Relaxed crystal structures

BiGa7Se20 (Cm), relaxed in rev-vdW-DF2:
{"group": "Cm", "cell": {"a": 18.089, "b": 7.651, "c": 12.667, "beta": 124.3}, "sites": [["Bi", "2a", 0, 0, 0], ["Ga", "2a", 0.1367, 0, 0.7797], ["Ga", "2a", 0.5393, 0, 0.0261], ["Ga", "2a", 0.6265, 0, 0.7663], ["Ga", "4b", 0.0291, 0.2453, 0.5187], ["Ga", "4b", 0.1322, 0.2469, 0.2788], ["Se", "2a", 0.0374, 0, 0.26], ["Se", "2a", 0.1375, 0, 0.5826], ["Se", "2a", 0.2799, 0, 0.9804], ["Se", "2a", 0.3364, 0, 0.3921], ["Se", "2a", 0.4014, 0, 0.8143], ["Se", "2a", 0.5274, 0, 0.2145], ["Se", "2a", 0.6287, 0, 0.57], ["Se", "2a", 0.769, 0, 0.9648], ["Se", "2a", 0.8282, 0, 0.4015], ["Se", "2a", 0.8545, 0, 0.7471], ["Se", "4b", 0.0278, 0.2452, 0.7176], ["Se", "4b", 0.1408, 0.2497, 0.0863], ["Se", "4b", 0.2732, 0.2522, 0.4808], ["Se", "4b", 0.3292, 0.254, 0.8763], ["Se", "4b", 0.3921, 0.249, 0.3127]]}

YGa7Se20 (Cm), relaxed in rev-vdW-DF2:
{"group": "Cm", "cell": {"a": 18.002, "b": 7.651, "c": 12.688, "beta": 124.77}, "sites": [["Y", "2a", 0, 0, 0], ["Ga", "2a", 0.1394, 0, 0.7725], ["Ga", "2a", 0.5393, 0, 0.0147], ["Ga", "2a", 0.6308, 0, 0.7597], ["Ga", "4b", 0.0298, 0.2459, 0.5108], ["Ga", "4b", 0.1287, 0.2466, 0.2652], ["Se", "2a", 0.0287, 0, 0.2398], ["Se", "2a", 0.1386, 0, 0.5744], ["Se", "2a", 0.2845, 0, 0.9739], ["Se", "2a", 0.3339, 0, 0.3847], ["Se", "2a", 0.4009, 0, 0.8009], ["Se", "2a", 0.5241, 0, 0.2005], ["Se", "2a", 0.6304, 0, 0.5619], ["Se", "2a", 0.7752, 0, 0.9606], ["Se", "2a", 0.8277, 0, 0.3938], ["Se", "2a", 0.8639, 0, 0.7472], ["Se", "4b", 0.0305, 0.2463, 0.7108], ["Se", "4b", 0.1379, 0.2444, 0.0752], ["Se", "4b", 0.2695, 0.2501, 0.47], ["Se", "4b", 0.3338, 0.2545, 0.869], ["Se", "4b", 0.39, 0.2502, 0.3051]]}

Ga7AsSe20 (Cm), relaxed in rev-vdW-DF2:
{"group": "Cm", "cell": {"a": 17.923, "b": 7.617, "c": 12.736, "beta": 125.39}, "sites": [["Ga", "2a", 0, 0, 0], ["Ga", "2a", 0.0973, 0, 0.7469], ["Ga", "2a", 0.496, 0, 0.9934], ["Ga", "4b", 0.005, 0.2589, 0.4929], ["Ga", "4b", 0.0998, 0.2526, 0.2519], ["As", "2a", 0.63, 0, 0.7631], ["Se", "2a", 0.1085, 0, 0.5605], ["Se", "2a", 0.2352, 0, 0.9623], ["Se", "2a", 0.295, 0, 0.381], ["Se", "2a", 0.3481, 0, 0.7903], ["Se", "2a", 0.4906, 0, 0.1847], ["Se", "2a", 0.6007, 0, 0.5103], ["Se", "2a", 0.7506, 0, 0.9951], ["Se", "2a", 0.8062, 0, 0.3715], ["Se", "2a", 0.8554, 0, 0.7957], ["Se", "2a", 0.9952, 0, 0.1935], ["Se", "4b", 0.0025, 0.2665, 0.692], ["Se", "4b", 0.1042, 0.2518, 0.0565], ["Se", "4b", 0.2406, 0.2462, 0.4605], ["Se", "4b", 0.2968, 0.2519, 0.8856], ["Se", "4b", 0.3588, 0.2547, 0.2907]]}

Ga7SbSe20 (Cm), relaxed in rev-vdW-DF2:
{"group": "Cm", "cell": {"a": 17.98, "b": 7.641, "c": 12.737, "beta": 124.48}, "sites": [["Ga", "2a", 0, 0, 0], ["Ga", "2a", 0.0891, 0, 0.7399], ["Ga", "2a", 0.4918, 0, 0.9884], ["Ga", "4b", 0.0963, 0.2541, 0.247], ["Ga", "4b", 0.4966, 0.2451, 0.4873], ["Sb", "2a", 0.6294, 0, 0.7612], ["Se", "2a", 0.1016, 0, 0.5536], ["Se", "2a", 0.2265, 0, 0.9527], ["Se", "2a", 0.2895, 0, 0.3759], ["Se", "2a", 0.3469, 0, 0.7877], ["Se", "2a", 0.4873, 0, 0.1808], ["Se", "2a", 0.59, 0, 0.5004], ["Se", "2a", 0.7624, 0, 0.0093], ["Se", "2a", 0.7998, 0, 0.3648], ["Se", "2a", 0.8574, 0, 0.8002], ["Se", "2a", 0.9948, 0, 0.1928], ["Se", "4b", 0.1006, 0.2537, 0.0514], ["Se", "4b", 0.2338, 0.2475, 0.4534], ["Se", "4b", 0.297, 0.2524, 0.8884], ["Se", "4b", 0.3542, 0.2541, 0.2866], ["Se", "4b", 0.4907, 0.2429, 0.6822]]}

InGa7Se20 (Cm), relaxed in rev-vdW-DF2:
{"group": "Cm", "cell": {"a": 18.151, "b": 7.667, "c": 12.432, "beta": 125.17}, "sites": [["In", "2a", 0, 0, 0], ["Ga", "2a", 0.11, 0, 0.7762], ["Ga", "2a", 0.5081, 0, 0.0155], ["Ga", "2a", 0.607, 0, 0.7731], ["Ga", "4b", 0.0059, 0.2484, 0.5144], ["Ga", "4b", 0.1085, 0.2496, 0.2746], ["Se", "2a", 0.0057, 0, 0.2226], ["Se", "2a", 0.1114, 0, 0.5755], ["Se", "2a", 0.2524, 0, 0.9851], ["Se", "2a", 0.3073, 0, 0.3949], ["Se", "2a", 0.3655, 0, 0.8061], ["Se", "2a", 0.5037, 0, 0.2142], ["Se", "2a", 0.609, 0, 0.5725], ["Se", "2a", 0.7498, 0, 0.9797], ["Se", "2a", 0.808, 0, 0.3958], ["Se", "2a", 0.847, 0, 0.7808], ["Se", "4b", 0.0041, 0.2486, 0.7155], ["Se", "4b", 0.1164, 0.2589, 0.0789], ["Se", "4b", 0.2508, 0.2494, 0.4831], ["Se", "4b", 0.3044, 0.2493, 0.8892], ["Se", "4b", 0.3641, 0.2509, 0.3063]]}

Ga7AlSe20 (Cm), relaxed in rev-vdW-DF2:
{"group": "Cm", "cell": {"a": 18.118, "b": 7.628, "c": 12.431, "beta": 125.59}, "sites": [["Ga", "2a", 0, 0, 0], ["Ga", "2a", 0.104, 0, 0.7615], ["Ga", "2a", 0.501, 0, 0.0002], ["Ga", "4b", 0.0016, 0.25, 0.5002], ["Ga", "4b", 0.1031, 0.2497, 0.2612], ["Al", "2a", 0.6046, 0, 0.7568], ["Se", "2a", 0.1069, 0, 0.5615], ["Se", "2a", 0.2465, 0, 0.9717], ["Se", "2a", 0.3049, 0, 0.3775], ["Se", "2a", 0.3573, 0, 0.7911], ["Se", "2a", 0.4979, 0, 0.1997], ["Se", "2a", 0.6072, 0, 0.5602], ["Se", "2a", 0.7437, 0, 0.9697], ["Se", "2a", 0.7998, 0, 0.3841], ["Se", "2a", 0.8569, 0, 0.7901], ["Se", "2a", 0.9976, 0, 0.2006], ["Se", "4b", 0.0005, 0.2534, 0.7017], ["Se", "4b", 0.1059, 0.2493, 0.0611], ["Se", "4b", 0.2465, 0.2515, 0.4708], ["Se", "4b", 0.3007, 0.2501, 0.8802], ["Se", "4b", 0.3585, 0.2482, 0.2909]]}

Ga7BSe20 (Cm), relaxed in rev-vdW-DF2:
{"group": "Cm", "cell": {"a": 18.086, "b": 7.548, "c": 12.36, "beta": 125.66}, "sites": [["Ga", "2a", 0, 0, 0], ["Ga", "2a", 0.1057, 0, 0.7624], ["Ga", "2a", 0.504, 0, 0.0049], ["Ga", "4b", 0.0006, 0.2509, 0.4989], ["Ga", "4b", 0.1038, 0.248, 0.265], ["B", "2a", 0.5968, 0, 0.743], ["Se", "2a", 0.1059, 0, 0.5592], ["Se", "2a", 0.2481, 0, 0.9732], ["Se", "2a", 0.3044, 0, 0.3795], ["Se", "2a", 0.3612, 0, 0.7953], ["Se", "2a", 0.4989, 0, 0.2051], ["Se", "2a", 0.6098, 0, 0.5821], ["Se", "2a", 0.7174, 0, 0.9277], ["Se", "2a", 0.8015, 0, 0.3905], ["Se", "2a", 0.8577, 0, 0.7869], ["Se", "2a", 0.9954, 0, 0.2], ["Se", "4b", 0.0103, 0.2774, 0.7089], ["Se", "4b", 0.1087, 0.2482, 0.066], ["Se", "4b", 0.2473, 0.2499, 0.4767], ["Se", "4b", 0.2975, 0.2518, 0.875], ["Se", "4b", 0.3568, 0.2491, 0.2895]]}

ScGa7Se20 (Cm), relaxed in rev-vdW-DF2:
{"group": "Cm", "cell": {"a": 17.938, "b": 7.628, "c": 12.654, "beta": 125.39}, "sites": [["Sc", "2a", 0, 0, 0], ["Ga", "2a", 0.1377, 0, 0.7656], ["Ga", "2a", 0.5349, 0, 0.0067], ["Ga", "2a", 0.6312, 0, 0.756], ["Ga", "4b", 0.0294, 0.2472, 0.5035], ["Ga", "4b", 0.1256, 0.2451, 0.2578], ["Se", "2a", 0.0227, 0, 0.2258], ["Se", "2a", 0.1385, 0, 0.568], ["Se", "2a", 0.2843, 0, 0.9696], ["Se", "2a", 0.3331, 0, 0.3765], ["Se", "2a", 0.3956, 0, 0.7917], ["Se", "2a", 0.5216, 0, 0.1943], ["Se", "2a", 0.6327, 0, 0.559], ["Se", "2a", 0.7766, 0, 0.9613], ["Se", "2a", 0.8246, 0, 0.3864], ["Se", "2a", 0.8749, 0, 0.7572], ["Se", "4b", 0.0285, 0.2471, 0.7024], ["Se", "4b", 0.1292, 0.2362, 0.063], ["Se", "4b", 0.2687, 0.2505, 0.4647], ["Se", "4b", 0.3363, 0.2566, 0.8705], ["Se", "4b", 0.3873, 0.2491, 0.2956]]}
